Relaxed crystal structures

TiWO4 (I41/amd), relaxed in r2SCAN+U:
{"group": "I4_1/amd", "origin": 2, "cell": {"a": 4.885, "c": 9.763}, "sites": [["Ti", "4a", 0, 0.75, 0.125], ["W", "4b", 0, 0.25, 0.375], ["O", "16f", 0.2458, 0, 0]]}

CrZrO4 (I41/amd), relaxed in r2SCAN+U:
{"group": "I4_1/amd", "origin": 2, "cell": {"a": 4.915, "c": 9.791}, "sites": [["Zr", "4a", 0, 0.75, 0.125], ["Cr", "4b", 0, 0.25, 0.375], ["O", "16f", 0.2649, 0, 0]]}

CrTiO4 (I41/amd), relaxed in r2SCAN+U:
{"group": "I4_1/amd", "origin": 2, "cell": {"a": 4.746, "c": 9.486}, "sites": [["Ti", "4a", 0, 0.75, 0.125], ["Cr", "4b", 0, 0.25, 0.375], ["O", "16f", 0.2544, 0, 0]]}

HfWO4 (I41/amd), relaxed in r2SCAN+U:
{"group": "I4_1/amd", "origin": 2, "cell": {"a": 5.01, "c": 10.025}, "sites": [["Hf", "4a", 0, 0.75, 0.125], ["W", "4b", 0, 0.25, 0.375], ["O", "16f", 0.2544, 0, 0]]}

HfMoO4 (I41/amd), relaxed in r2SCAN+U:
{"group": "I4_1/amd", "origin": 2, "cell": {"a": 5.002, "c": 10.005}, "sites": [["Hf", "4a", 0, 0.75, 0.125], ["Mo", "4b", 0, 0.25, 0.375], ["O", "16f", 0.2544, 0, 0]]}
